Relaxed structures: Fm-3m Co2MnSi(110) on Fm-3m MgSe(100)

2 cells of Co2MnSi(110) on 3 of MgSe(100), with [1-10] along [011]; the film is strained by +3.7% and −2.2% in the plane and −0.9% along its normal. The learned potential PET-MAD placed the film on the substrate, for up to three pairs of terminations. DFT then relaxed up to 6 Å on each side of the interface, with the rest of the substrate held and the rest of the film rigid, and the same atoms of each slab alone.

The interface (24 Co, 21 Mg, 12 Mn, 21 Se and 12 Si atoms), relaxed in r2SCAN+rVV10:
90
Lattice="3.8544 0 0 0 11.5633 0 0 0 43.2" pbc="T T F"
Se 1.933 1.92 7.203
Se 1.933 5.774 7.203
Se 1.933 9.629 7.203
Mg 0.005 3.851 7.416
Mg 0.005 7.705 7.416
Mg 0.005 11.559 7.416
Mg 1.928 1.928 9.94
Mg 1.928 5.783 9.94
Mg 1.928 9.637 9.94
Se 3.853 3.852 10.046
Se 3.853 7.706 10.046
Se 3.853 11.561 10.046
Mg 0 0 12.734
Se 1.927 1.927 12.734
Mg 0 3.854 12.734
Se 1.927 5.782 12.734
Mg 0 7.709 12.734
Se 1.927 9.636 12.734
Se 0 0 15.46
Mg 1.927 1.927 15.46
Se 0 3.854 15.46
Mg 1.927 5.782 15.46
Se 0 7.709 15.46
Mg 1.927 9.636 15.46
Mg 0 0 18.185
Se 1.927 1.927 18.185
Mg 0 3.854 18.185
Se 1.927 5.782 18.185
Mg 0 7.709 18.185
Se 1.927 9.636 18.185
Se 3.833 0.022 20.897
Mg 1.923 1.937 20.936
Mg 1.923 5.772 20.937
Se 3.833 7.687 20.899
Mg 1.899 9.636 20.895
Se 0.025 3.854 20.967
Mg 0.051 7.759 23.588
Se 1.892 9.637 23.584
Mg 0.053 11.514 23.585
Se 2.003 1.894 23.745
Mg 0.082 3.854 23.741
Se 2.002 5.813 23.746
Mn 3.038 0.958 26.102
Co 1.14 2.484 26.143
Co 1.139 5.213 26.144
Mn 3.038 6.738 26.102
Co 1.102 8.307 26.159
Co 1.103 10.95 26.156
Si 3.081 3.849 26.389
Si 3.077 9.629 26.388
Si 1.125 0.958 28.094
Mn 1.139 3.848 28.147
Si 1.125 6.738 28.095
Co 3.062 2.361 28.151
Co 3.062 5.335 28.151
Co 3.051 8.135 28.159
Mn 1.131 9.63 28.187
Co 3.051 11.124 28.159
Mn 3.047 0.962 30.12
Co 1.121 2.41 30.094
Si 3.05 3.848 30.107
Co 1.121 5.286 30.094
Mn 3.047 6.734 30.12
Co 1.118 8.179 30.11
Si 3.048 9.63 30.111
Co 1.118 11.081 30.11
Si 1.113 0.957 32.058
Co 3.041 2.403 32.058
Mn 1.113 3.848 32.058
Co 3.041 5.293 32.058
Si 1.113 6.739 32.058
Co 3.041 8.184 32.058
Mn 1.113 9.63 32.058
Co 3.041 11.075 32.058
Mn 3.041 0.957 34.011
Co 1.113 2.403 34.011
Si 3.041 3.848 34.011
Co 1.113 5.293 34.011
Mn 3.041 6.739 34.011
Co 1.113 8.184 34.011
Si 3.041 9.63 34.011
Co 1.113 11.075 34.011
Si 1.113 0.957 35.965
Co 3.041 2.403 35.965
Mn 1.113 3.848 35.965
Co 3.041 5.293 35.965
Si 1.113 6.739 35.965
Co 3.041 8.184 35.965
Mn 1.113 9.63 35.965
Co 3.041 11.075 35.965

The strained slab of Fm-3m Co2MnSi(110) alone (24 Co, 12 Mn and 12 Si atoms), relaxed in r2SCAN+rVV10:
48
Lattice="3.8544 0 0 0 11.5633 0 0 0 23.04" pbc="T T F"
Mn 2.747 0.959 6.563
Mn 2.747 6.741 6.563
Co 0.82 2.502 6.662
Si 2.747 3.85 6.732
Co 0.82 5.198 6.662
Co 0.82 8.284 6.662
Si 2.747 9.632 6.732
Co 0.82 10.979 6.662
Si 0.82 0.959 8.541
Si 0.82 6.741 8.541
Co 2.747 2.382 8.606
Mn 0.82 3.85 8.617
Co 2.747 5.318 8.606
Co 2.747 8.163 8.606
Mn 0.82 9.632 8.617
Co 2.747 11.1 8.606
Co 0.82 2.403 10.547
Si 2.747 3.85 10.544
Co 0.82 5.297 10.547
Co 0.82 8.185 10.547
Si 2.747 9.632 10.543
Co 0.82 11.078 10.547
Mn 2.747 0.959 10.553
Mn 2.747 6.741 10.553
Si 0.82 0.959 12.497
Co 2.747 2.405 12.497
Mn 0.82 3.85 12.497
Co 2.747 5.295 12.497
Si 0.82 6.741 12.497
Co 2.747 8.186 12.497
Mn 0.82 9.632 12.497
Co 2.747 11.077 12.497
Mn 2.747 0.959 14.45
Co 0.82 2.405 14.45
Si 2.747 3.85 14.45
Co 0.82 5.295 14.45
Mn 2.747 6.741 14.45
Co 0.82 8.186 14.45
Si 2.747 9.632 14.45
Co 0.82 11.077 14.45
Si 0.82 0.959 16.404
Co 2.747 2.405 16.404
Mn 0.82 3.85 16.404
Co 2.747 5.295 16.404
Si 0.82 6.741 16.404
Co 2.747 8.186 16.404
Mn 0.82 9.632 16.404
Co 2.747 11.077 16.404
